Relaxed structures from a DFT study of atomic N adsorbed on GaN(0001), with OH on three in four of the top Ga atoms and H2O on the rest

They can include metastable forms and reference structures, such as a clean host or a free molecule. Learned potentials proposed many of the starting structures, and made any amorphous part.

A slab (Ga48H24N49O12, net moment 1 μB), relaxed in r2SCAN+rVV10 with the first 57 atoms held:
133
Lattice="11.0056 0 0 -5.5028 9.5311 0 0 0 29" pbc="T T F"
H 1.828 0.011 5
H -0.904 1.588 5.001
H 1.827 3.166 5.001
H 7.331 3.188 5
H 4.599 4.765 5.001
H 7.33 6.343 5
H 1.828 6.365 5.001
H -0.904 7.942 5.001
H 1.827 9.52 5.001
N 7.339 0.003 6.021
N 4.586 1.588 5.954
N 10.085 1.588 6.021
N 1.836 3.18 6.021
N 7.339 3.174 6.02
N -0.917 4.766 5.954
N 4.582 4.765 6.021
N -3.667 6.357 6.02
N 1.836 6.351 6.021
N -0.921 7.942 6.021
N 4.586 7.942 5.954
N -3.667 9.528 6.02
Ga 3.708 0.068 6.604
Ga 0.917 1.588 6.64
Ga 6.341 1.589 6.604
Ga 3.708 3.109 6.604
Ga -1.795 3.245 6.604
Ga 0.839 4.766 6.604
Ga 6.42 4.765 6.64
Ga -1.795 6.286 6.604
Ga 3.708 6.422 6.604
Ga 0.917 7.942 6.64
Ga 6.342 7.943 6.604
Ga 3.708 9.463 6.603
N 3.668 0 8.56
N 9.171 0 8.56
N 0.917 1.589 8.56
N 6.42 1.589 8.56
N -1.834 3.177 8.56
N 3.668 3.177 8.56
N 0.917 4.766 8.56
N 6.42 4.766 8.56
N -1.834 6.354 8.56
N 3.668 6.354 8.56
N -4.586 7.943 8.56
N 0.917 7.943 8.56
Ga 1.834 0 9.198
Ga 7.337 0 9.198
Ga -0.917 1.589 9.198
Ga 4.586 1.589 9.198
Ga 1.834 3.177 9.198
Ga 7.337 3.177 9.198
Ga -0.917 4.766 9.198
Ga 4.586 4.766 9.198
Ga -3.668 6.354 9.198
Ga 1.834 6.354 9.198
Ga -0.917 7.943 9.198
Ga 4.586 7.943 9.198
N 4.569 1.579 11.139
N 10.079 1.58 11.148
N 7.365 3.203 11.111
N -0.902 4.78 11.132
N -3.663 6.351 11.126
N 1.835 6.362 11.147
N 4.566 7.959 11.15
N -3.672 9.526 11.129
N 1.812 9.525 11.149
N 1.844 3.161 11.154
N 4.585 4.747 11.158
N -0.903 7.948 11.156
Ga 6.417 1.627 11.705
Ga 9.127 0.017 11.834
Ga 0.908 1.569 11.784
Ga 3.68 3.148 11.831
Ga -1.81 3.193 11.779
Ga 0.927 4.761 11.773
Ga 6.434 4.763 11.775
Ga -1.829 6.361 11.79
Ga 3.67 6.354 11.774
Ga 6.416 7.934 11.752
Ga -1.844 9.526 11.801
Ga 0.922 7.942 11.852
N 6.628 1.884 13.542
N 0.903 1.546 13.722
N -1.712 3.247 13.706
N 0.954 4.733 13.713
N 6.452 4.798 13.708
N 3.7 6.335 13.726
N -1.832 6.361 13.729
N 6.411 7.905 13.676
N -1.913 9.487 13.731
N 3.671 3.137 13.828
N 0.931 7.85 13.818
N 3.637 9.527 13.798
Ga 1.792 3.141 14.327
Ga 4.634 4.74 14.296
Ga 4.616 7.93 14.296
Ga 10.076 1.607 14.375
Ga 7.514 3.333 14.365
Ga -0.858 4.822 14.387
Ga 1.882 6.261 14.393
Ga -3.652 6.377 14.369
Ga -0.935 7.944 14.405
Ga -3.73 9.477 14.365
N 6.171 1.112 14.571
Ga 4.311 1.48 14.653
Ga 1.942 9.24 14.749
O -0.729 1.812 16.196
O 1.645 2.943 16.244
O 7.708 3.193 16.182
O 4.791 5.009 16.211
O -0.775 5.136 16.198
O 2.183 6.042 16.21
O 7.058 6.219 16.2
O 4.827 8.05 16.197
O -1.159 8.171 16.209
O -3.956 9.307 16.196
O 3.804 1.69 16.417
H 0.781 2.458 16.43
H 5.651 5.569 16.366
H 5.685 8.591 16.38
H 2.459 2.353 16.503
H 3.976 5.472 16.519
H 3.959 8.496 16.51
H -3.259 8.714 16.521
O 2.448 8.803 16.462
H 9.437 2.128 16.567
H 6.914 2.906 16.645
H 1.447 5.543 16.596
H 7.698 5.592 16.566
H -0.96 4.342 16.711
H -1.013 7.331 16.666
H 2.109 7.922 16.7
H 3.866 0.834 16.861

A slab (Ga48H24N49O12, net moment 1 μB), relaxed in r2SCAN+rVV10 with the first 57 atoms held:
133
Lattice="11.0056 0 0 -5.5028 9.5311 0 0 0 29" pbc="T T F"
H 1.828 0.011 5
H -0.904 1.588 5.001
H 1.827 3.166 5.001
H 7.331 3.188 5
H 4.599 4.765 5.001
H 7.33 6.343 5
H 1.828 6.365 5.001
H -0.904 7.942 5.001
H 1.827 9.52 5.001
N 7.339 0.003 6.021
N 4.586 1.588 5.954
N 10.085 1.588 6.021
N 1.836 3.18 6.021
N 7.339 3.174 6.02
N -0.917 4.766 5.954
N 4.582 4.765 6.021
N -3.667 6.357 6.02
N 1.836 6.351 6.021
N -0.921 7.942 6.021
N 4.586 7.942 5.954
N -3.667 9.528 6.02
Ga 3.708 0.068 6.604
Ga 0.917 1.588 6.64
Ga 6.341 1.589 6.604
Ga 3.708 3.109 6.604
Ga -1.795 3.245 6.604
Ga 0.839 4.766 6.604
Ga 6.42 4.765 6.64
Ga -1.795 6.286 6.604
Ga 3.708 6.422 6.604
Ga 0.917 7.942 6.64
Ga 6.342 7.943 6.604
Ga 3.708 9.463 6.603
N 3.668 0 8.56
N 9.171 0 8.56
N 0.917 1.589 8.56
N 6.42 1.589 8.56
N -1.834 3.177 8.56
N 3.668 3.177 8.56
N 0.917 4.766 8.56
N 6.42 4.766 8.56
N -1.834 6.354 8.56
N 3.668 6.354 8.56
N -4.586 7.943 8.56
N 0.917 7.943 8.56
Ga 1.834 0 9.198
Ga 7.337 0 9.198
Ga -0.917 1.589 9.198
Ga 4.586 1.589 9.198
Ga 1.834 3.177 9.198
Ga 7.337 3.177 9.198
Ga -0.917 4.766 9.198
Ga 4.586 4.766 9.198
Ga -3.668 6.354 9.198
Ga 1.834 6.354 9.198
Ga -0.917 7.943 9.198
Ga 4.586 7.943 9.198
N 4.58 1.578 11.146
N 10.079 1.579 11.146
N 7.362 3.209 11.114
N -0.907 4.785 11.132
N -3.668 6.354 11.128
N 1.834 6.357 11.138
N 4.563 7.959 11.147
N -3.667 9.529 11.13
N 1.814 9.525 11.146
N 1.846 3.161 11.154
N 4.583 4.744 11.16
N -0.906 7.946 11.154
Ga 6.433 1.628 11.719
Ga 6.411 7.94 11.746
Ga 9.127 0.017 11.831
Ga 0.909 1.57 11.783
Ga 3.681 3.142 11.835
Ga -1.811 3.194 11.776
Ga 0.922 4.762 11.768
Ga 6.429 4.769 11.782
Ga -1.835 6.364 11.798
Ga 3.667 6.353 11.768
Ga 0.923 7.938 11.834
Ga -1.837 9.525 11.808
N 6.599 1.924 13.559
N 0.899 1.549 13.723
N -1.725 3.244 13.698
N 0.938 4.739 13.703
N 6.433 4.827 13.719
N 3.687 6.336 13.714
N -1.851 6.37 13.743
N 6.389 7.925 13.667
N -1.906 9.483 13.742
N 9.125 0.002 13.799
N 3.654 3.135 13.843
N 0.933 7.846 13.783
Ga 1.774 3.152 14.322
Ga 4.616 4.743 14.295
Ga 4.597 7.93 14.287
Ga 10.068 1.611 14.372
Ga 7.501 3.374 14.376
Ga -0.87 4.821 14.392
Ga 1.871 6.264 14.382
Ga -3.678 6.397 14.375
Ga -0.924 7.938 14.414
Ga -3.731 9.471 14.356
N 6.153 1.134 14.581
Ga 4.292 1.487 14.68
Ga 1.908 9.247 14.708
O -0.723 1.82 16.199
O 1.555 2.987 16.243
O 7.75 3.312 16.181
O 4.635 5.008 16.22
O -0.623 5.098 16.189
O 2.177 6.003 16.194
O 7.003 6.198 16.192
O 4.676 8.022 16.203
O -0.845 8.167 16.224
O -3.995 9.127 16.158
O 3.651 1.513 16.418
H 0.635 2.534 16.388
H 3.756 5.451 16.439
H 5.421 5.608 16.413
H 5.461 8.593 16.439
O 2.397 8.854 16.45
H 3.733 8.446 16.473
H 9.504 2.274 16.562
H 2.295 2.399 16.573
H 7.302 4.034 16.636
H 1.442 5.492 16.57
H -3.846 7.053 16.62
H -0.777 7.292 16.632
H 2.095 0.137 16.696
H -1.385 4.762 16.677
H 1.881 8.108 16.787
H 4.099 0.808 16.907

A slab (Ga48H24N49O12, net moment 1 μB), relaxed in r2SCAN+rVV10 with the first 57 atoms held:
133
Lattice="11.0056 0 0 -5.5028 9.5311 0 0 0 29" pbc="T T F"
H 1.828 0.011 5
H -0.904 1.588 5.001
H 1.827 3.166 5.001
H 7.331 3.188 5
H 4.599 4.765 5.001
H 7.33 6.343 5
H 1.828 6.365 5.001
H -0.904 7.942 5.001
H 1.827 9.52 5.001
N 7.339 0.003 6.021
N 4.586 1.588 5.954
N 10.085 1.588 6.021
N 1.836 3.18 6.021
N 7.339 3.174 6.02
N -0.917 4.766 5.954
N 4.582 4.765 6.021
N -3.667 6.357 6.02
N 1.836 6.351 6.021
N -0.921 7.942 6.021
N 4.586 7.942 5.954
N -3.667 9.528 6.02
Ga 3.708 0.068 6.604
Ga 0.917 1.588 6.64
Ga 6.341 1.589 6.604
Ga 3.708 3.109 6.604
Ga -1.795 3.245 6.604
Ga 0.839 4.766 6.604
Ga 6.42 4.765 6.64
Ga -1.795 6.286 6.604
Ga 3.708 6.422 6.604
Ga 0.917 7.942 6.64
Ga 6.342 7.943 6.604
Ga 3.708 9.463 6.603
N 3.668 0 8.56
N 9.171 0 8.56
N 0.917 1.589 8.56
N 6.42 1.589 8.56
N -1.834 3.177 8.56
N 3.668 3.177 8.56
N 0.917 4.766 8.56
N 6.42 4.766 8.56
N -1.834 6.354 8.56
N 3.668 6.354 8.56
N -4.586 7.943 8.56
N 0.917 7.943 8.56
Ga 1.834 0 9.198
Ga 7.337 0 9.198
Ga -0.917 1.589 9.198
Ga 4.586 1.589 9.198
Ga 1.834 3.177 9.198
Ga 7.337 3.177 9.198
Ga -0.917 4.766 9.198
Ga 4.586 4.766 9.198
Ga -3.668 6.354 9.198
Ga 1.834 6.354 9.198
Ga -0.917 7.943 9.198
Ga 4.586 7.943 9.198
N 1.851 0.008 11.142
N -0.926 1.613 11.146
N 1.835 3.167 11.147
N 7.33 3.181 11.135
N -0.934 4.771 11.148
N 1.831 6.343 11.131
N 7.34 6.344 11.133
N 4.592 7.947 11.128
N 1.846 9.488 11.117
N 4.584 1.604 11.152
N 4.587 4.757 11.159
N -0.919 7.963 11.156
Ga 6.443 1.555 11.711
Ga -4.573 7.943 11.749
Ga 3.684 0.028 11.846
Ga 9.178 0.012 11.765
Ga 0.909 1.578 11.79
Ga 3.661 3.17 11.823
Ga 9.143 3.193 11.829
Ga 0.903 4.758 11.768
Ga 6.43 4.76 11.8
Ga -1.836 6.372 11.801
Ga 3.666 6.362 11.759
Ga 0.913 7.921 11.804
N 6.593 1.252 13.55
N 0.888 1.572 13.727
N 0.886 4.752 13.7
N 6.425 4.815 13.744
N -1.849 6.4 13.745
N 3.679 6.373 13.703
N 0.922 7.82 13.745
N -4.577 7.947 13.674
N 3.736 9.518 13.695
N 3.646 0.041 13.805
N 3.592 3.222 13.81
N 9.138 3.23 13.785
Ga 1.735 3.184 14.335
Ga 4.593 4.789 14.293
Ga 4.628 7.94 14.269
Ga 10.053 1.614 14.372
Ga -0.909 4.829 14.402
Ga 1.856 6.271 14.379
Ga -3.671 6.417 14.367
Ga -0.908 7.975 14.419
Ga 1.948 9.308 14.362
Ga -3.718 9.519 14.398
N 6.14 2.029 14.581
Ga 4.286 1.629 14.71
Ga 7.428 3.431 14.66
O -0.735 1.784 16.196
O 1.588 2.983 16.244
O -0.637 5.14 16.189
O 4.599 5.073 16.217
O 2.224 6.006 16.172
O 6.996 6.427 16.19
O -0.857 8.191 16.232
O 4.588 8.185 16.194
O -4.06 9.309 16.209
O 2.21 9.315 16.176
H 0.708 2.51 16.414
O 7.895 3.736 16.437
H 3.673 5.489 16.406
H 5.341 5.705 16.421
H 3.731 8.672 16.41
H 5.41 8.752 16.394
O 3.698 1.665 16.456
H 2.384 2.374 16.512
H -3.648 8.479 16.504
H 9.512 2.244 16.582
H 1.483 5.548 16.599
H 7.471 5.676 16.584
H -0.8 7.312 16.637
H 1.457 8.913 16.631
H -1.308 4.681 16.713
H 3.629 0.763 16.798
H 7.234 3.354 17.026

A slab (Ga48H24N49O12, net moment 1 μB), relaxed in r2SCAN+rVV10 with the first 57 atoms held:
133
Lattice="11.0056 0 0 -5.5028 9.5311 0 0 0 29" pbc="T T F"
H 1.828 0.011 5
H -0.904 1.588 5.001
H 1.827 3.166 5.001
H 7.331 3.188 5
H 4.599 4.765 5.001
H 7.33 6.343 5
H 1.828 6.365 5.001
H -0.904 7.942 5.001
H 1.827 9.52 5.001
N 7.339 0.003 6.021
N 4.586 1.588 5.954
N 10.085 1.588 6.021
N 1.836 3.18 6.021
N 7.339 3.174 6.02
N -0.917 4.766 5.954
N 4.582 4.765 6.021
N -3.667 6.357 6.02
N 1.836 6.351 6.021
N -0.921 7.942 6.021
N 4.586 7.942 5.954
N -3.667 9.528 6.02
Ga 3.708 0.068 6.604
Ga 0.917 1.588 6.64
Ga 6.341 1.589 6.604
Ga 3.708 3.109 6.604
Ga -1.795 3.245 6.604
Ga 0.839 4.766 6.604
Ga 6.42 4.765 6.64
Ga -1.795 6.286 6.604
Ga 3.708 6.422 6.604
Ga 0.917 7.942 6.64
Ga 6.342 7.943 6.604
Ga 3.708 9.463 6.603
N 3.668 0 8.56
N 9.171 0 8.56
N 0.917 1.589 8.56
N 6.42 1.589 8.56
N -1.834 3.177 8.56
N 3.668 3.177 8.56
N 0.917 4.766 8.56
N 6.42 4.766 8.56
N -1.834 6.354 8.56
N 3.668 6.354 8.56
N -4.586 7.943 8.56
N 0.917 7.943 8.56
Ga 1.834 0 9.198
Ga 7.337 0 9.198
Ga -0.917 1.589 9.198
Ga 4.586 1.589 9.198
Ga 1.834 3.177 9.198
Ga 7.337 3.177 9.198
Ga -0.917 4.766 9.198
Ga 4.586 4.766 9.198
Ga -3.668 6.354 9.198
Ga 1.834 6.354 9.198
Ga -0.917 7.943 9.198
Ga 4.586 7.943 9.198
N -0.913 1.597 11.138
N 1.835 3.171 11.146
N 7.334 3.164 11.144
N -0.918 4.77 11.139
N 4.59 4.772 11.142
N 7.334 6.343 11.134
N 1.833 6.351 11.139
N -0.912 7.943 11.142
N 4.584 7.959 11.135
N -3.667 9.527 11.133
N 4.585 1.594 11.151
N 1.829 9.528 11.15
Ga 3.666 0 11.785
Ga 9.173 0.015 11.795
Ga 0.917 1.574 11.788
Ga 6.414 1.582 11.811
Ga -1.834 3.185 11.791
Ga 3.671 3.186 11.785
Ga 0.912 4.762 11.785
Ga 6.428 4.754 11.789
Ga -1.84 6.355 11.785
Ga 3.673 6.375 11.775
Ga 0.921 7.933 11.795
Ga 6.419 7.936 11.781
N 9.17 0.038 13.74
N 0.929 1.564 13.725
N -1.837 3.199 13.723
N 0.911 4.749 13.735
N 6.426 4.737 13.73
N -1.847 6.36 13.725
N 3.682 6.392 13.706
N 0.925 7.913 13.747
N 6.422 7.925 13.705
N -1.835 9.527 13.723
N 6.398 1.565 13.781
N 3.672 3.209 13.754
Ga 1.823 3.163 14.302
Ga 4.6 4.809 14.293
Ga -0.927 7.938 14.332
Ga -0.902 1.623 14.385
Ga 4.551 1.585 14.386
Ga 7.352 3.158 14.399
Ga -0.931 4.778 14.387
Ga 1.862 6.323 14.378
Ga 7.326 6.349 14.37
Ga 4.604 7.975 14.389
Ga -3.673 9.498 14.387
Ga 1.84 9.506 14.354
O 4.249 1.702 16.212
O -0.686 1.94 16.183
O 1.911 2.89 16.229
O 7.592 3.082 16.215
O 4.676 5.095 16.215
O -0.871 5.156 16.191
O 2.217 6.08 16.162
O 7.098 6.315 16.203
O -0.858 8.006 16.199
O 4.584 8.095 16.207
O -3.757 9.463 16.212
N 2.062 9.277 16.303
H 2.775 2.375 16.397
H 3.828 5.581 16.45
H 5.48 5.663 16.413
H 1.127 2.354 16.503
H -0.921 7.088 16.528
H -3.442 8.609 16.542
H 5.379 8.581 16.485
H 4.067 0.827 16.583
H 9.465 2.217 16.551
H 1.471 5.687 16.631
H 7.71 5.669 16.585
H 6.795 2.832 16.697
H -0.896 4.358 16.729
H 3.024 9.19 16.669
H 0.287 8.579 16.759
O 1.196 8.917 17.222

A slab (Ga48H24N49O12, net moment 1 μB), relaxed in r2SCAN+rVV10 with the first 57 atoms held:
133
Lattice="11.0056 0 0 -5.5028 9.5311 0 0 0 29" pbc="T T F"
H 1.828 0.011 5
H -0.904 1.588 5.001
H 1.827 3.166 5.001
H 7.331 3.188 5
H 4.599 4.765 5.001
H 7.33 6.343 5
H 1.828 6.365 5.001
H -0.904 7.942 5.001
H 1.827 9.52 5.001
N 7.339 0.003 6.021
N 4.586 1.588 5.954
N 10.085 1.588 6.021
N 1.836 3.18 6.021
N 7.339 3.174 6.02
N -0.917 4.766 5.954
N 4.582 4.765 6.021
N -3.667 6.357 6.02
N 1.836 6.351 6.021
N -0.921 7.942 6.021
N 4.586 7.942 5.954
N -3.667 9.528 6.02
Ga 3.708 0.068 6.604
Ga 0.917 1.588 6.64
Ga 6.341 1.589 6.604
Ga 3.708 3.109 6.604
Ga -1.795 3.245 6.604
Ga 0.839 4.766 6.604
Ga 6.42 4.765 6.64
Ga -1.795 6.286 6.604
Ga 3.708 6.422 6.604
Ga 0.917 7.942 6.64
Ga 6.342 7.943 6.604
Ga 3.708 9.463 6.603
N 3.668 0 8.56
N 9.171 0 8.56
N 0.917 1.589 8.56
N 6.42 1.589 8.56
N -1.834 3.177 8.56
N 3.668 3.177 8.56
N 0.917 4.766 8.56
N 6.42 4.766 8.56
N -1.834 6.354 8.56
N 3.668 6.354 8.56
N -4.586 7.943 8.56
N 0.917 7.943 8.56
Ga 1.834 0 9.198
Ga 7.337 0 9.198
Ga -0.917 1.589 9.198
Ga 4.586 1.589 9.198
Ga 1.834 3.177 9.198
Ga 7.337 3.177 9.198
Ga -0.917 4.766 9.198
Ga 4.586 4.766 9.198
Ga -3.668 6.354 9.198
Ga 1.834 6.354 9.198
Ga -0.917 7.943 9.198
Ga 4.586 7.943 9.198
N 7.332 0.001 11.142
N -0.915 1.602 11.134
N 4.583 1.589 11.148
N 1.838 3.169 11.141
N 7.329 3.171 11.146
N -0.917 4.769 11.138
N 4.592 4.773 11.149
N -3.661 6.343 11.136
N 1.834 6.351 11.146
N -0.91 7.948 11.137
N 4.579 7.947 11.143
N -3.672 9.525 11.131
Ga 9.169 0.02 11.772
Ga 0.917 1.575 11.781
Ga 6.412 1.583 11.81
Ga -1.841 3.189 11.792
Ga 3.675 3.181 11.784
Ga 0.912 4.757 11.78
Ga 6.43 4.763 11.804
Ga -1.825 6.362 11.793
Ga 3.667 6.359 11.788
Ga 0.918 7.943 11.798
Ga 6.423 7.93 11.77
Ga -1.841 9.528 11.791
N 9.179 0.04 13.709
N 0.922 1.567 13.717
N 3.677 3.2 13.741
N 9.156 3.201 13.729
N 0.919 4.74 13.727
N 6.43 4.762 13.749
N -1.813 6.37 13.727
N 0.928 7.933 13.738
N 6.414 7.916 13.698
N -1.858 9.524 13.725
N 6.399 1.568 13.767
N 3.67 6.372 13.761
Ga 1.833 3.154 14.296
Ga 4.596 7.98 14.282
Ga -0.91 1.629 14.363
Ga 4.556 1.576 14.379
Ga 7.33 3.162 14.404
Ga -0.926 4.778 14.384
Ga 4.603 4.786 14.351
Ga 1.823 6.34 14.356
Ga -3.647 6.359 14.384
Ga -0.917 7.956 14.395
Ga -3.686 9.502 14.384
Ga 1.849 9.516 14.38
O 4.2 1.638 16.199
O -0.657 1.879 16.171
O 1.955 2.838 16.213
O 7.303 3.192 16.237
O -0.802 5.05 16.205
O 1.922 6.121 16.197
O -3.618 6.537 16.199
O -0.771 8.278 16.195
O 4.612 8.271 16.196
O -4.012 9.346 16.199
O 2.176 9.475 16.199
N 4.769 4.775 16.311
H 2.824 2.282 16.366
H 3.787 8.784 16.426
H 5.465 8.807 16.379
H 1.165 2.323 16.498
H 1.089 5.709 16.497
H -3.601 8.509 16.489
H 4.232 0.731 16.55
H 9.51 1.965 16.643
H 7.053 2.325 16.581
H -2.978 5.923 16.584
H 1.46 8.999 16.644
H -0.871 4.204 16.665
H 5.628 4.391 16.725
H -0.936 7.484 16.716
H 3.049 5.573 16.785
O 3.942 5.176 17.245

A slab (Ga48H24N48O12), relaxed in r2SCAN+rVV10 with the first 57 atoms held:
132
Lattice="11.0056 0 0 -5.5028 9.5311 0 0 0 29" pbc="T T F"
H 1.828 0.011 5
H -0.904 1.588 5.001
H 1.827 3.166 5.001
H 7.331 3.188 5
H 4.599 4.765 5.001
H 7.33 6.343 5
H 1.828 6.365 5.001
H -0.904 7.942 5.001
H 1.827 9.52 5.001
N 7.339 0.003 6.021
N 4.586 1.588 5.954
N 10.085 1.588 6.021
N 1.836 3.18 6.021
N 7.339 3.174 6.02
N -0.917 4.766 5.954
N 4.582 4.765 6.021
N -3.667 6.357 6.02
N 1.836 6.351 6.021
N -0.921 7.942 6.021
N 4.586 7.942 5.954
N -3.667 9.528 6.02
Ga 3.708 0.068 6.604
Ga 0.917 1.588 6.64
Ga 6.341 1.589 6.604
Ga 3.708 3.109 6.604
Ga -1.795 3.245 6.604
Ga 0.839 4.766 6.604
Ga 6.42 4.765 6.64
Ga -1.795 6.286 6.604
Ga 3.708 6.422 6.604
Ga 0.917 7.942 6.64
Ga 6.342 7.943 6.604
Ga 3.708 9.463 6.603
N 3.668 0 8.56
N 9.171 0 8.56
N 0.917 1.589 8.56
N 6.42 1.589 8.56
N -1.834 3.177 8.56
N 3.668 3.177 8.56
N 0.917 4.766 8.56
N 6.42 4.766 8.56
N -1.834 6.354 8.56
N 3.668 6.354 8.56
N -4.586 7.943 8.56
N 0.917 7.943 8.56
Ga 1.834 0 9.198
Ga 7.337 0 9.198
Ga -0.917 1.589 9.198
Ga 4.586 1.589 9.198
Ga 1.834 3.177 9.198
Ga 7.337 3.177 9.198
Ga -0.917 4.766 9.198
Ga 4.586 4.766 9.198
Ga -3.668 6.354 9.198
Ga 1.834 6.354 9.198
Ga -0.917 7.943 9.198
Ga 4.586 7.943 9.198
N -0.911 1.599 11.13
N 1.839 3.177 11.15
N 7.331 3.16 11.138
N -0.912 4.771 11.14
N 4.586 4.774 11.141
N 7.339 6.342 11.136
N 1.828 6.353 11.15
N -0.91 7.95 11.137
N 4.581 7.947 11.141
N -3.671 9.527 11.133
N 1.829 9.526 11.145
N 4.588 1.596 11.151
Ga 3.666 0.004 11.784
Ga 9.171 0.019 11.775
Ga 0.917 1.581 11.78
Ga 6.418 1.574 11.82
Ga -1.837 3.185 11.781
Ga 3.678 3.187 11.797
Ga 6.422 4.747 11.779
Ga 0.914 4.763 11.803
Ga -1.825 6.361 11.775
Ga 3.662 6.361 11.792
Ga 0.916 7.942 11.814
Ga 6.42 7.934 11.764
N 3.654 0.01 13.714
N 9.188 0.038 13.707
N 0.928 1.572 13.715
N -1.84 3.195 13.706
N 6.43 4.734 13.709
N -1.829 6.37 13.715
N 3.662 6.38 13.744
N 6.423 7.916 13.712
N 6.414 1.553 13.785
N 3.684 3.211 13.758
N 0.91 4.747 13.77
N 0.909 7.932 13.758
Ga 1.841 3.157 14.308
Ga 7.346 6.328 14.271
Ga 4.589 7.972 14.29
Ga -0.905 1.628 14.363
Ga 4.569 1.587 14.383
Ga 7.351 3.149 14.397
Ga -0.944 4.772 14.379
Ga 4.612 4.803 14.382
Ga 1.829 6.346 14.414
Ga -0.933 7.965 14.381
Ga -3.667 9.516 14.367
Ga 1.864 9.501 14.416
O 4.251 1.668 16.207
O -0.681 1.89 16.168
O 1.96 2.855 16.231
O 7.581 3.098 16.208
O 4.951 5.032 16.181
O -1.115 5.065 16.199
O 7.295 6.122 16.206
O 1.973 6.307 16.237
O -1.155 8.193 16.19
O 4.704 8.263 16.199
O 2.267 9.265 16.204
O -3.932 9.404 16.193
H 2.831 2.322 16.388
H 6.417 5.633 16.396
H 3.863 8.776 16.42
H 5.555 8.781 16.393
H 1.184 2.315 16.508
H -2.932 5.562 16.453
H 4.324 0.778 16.587
H 9.455 2.048 16.568
H 4.203 5.442 16.637
H 1.263 5.783 16.627
H 1.796 8.495 16.558
H -3.217 8.865 16.567
H 6.79 2.79 16.667
H -1.068 4.221 16.665
H -0.957 7.384 16.679
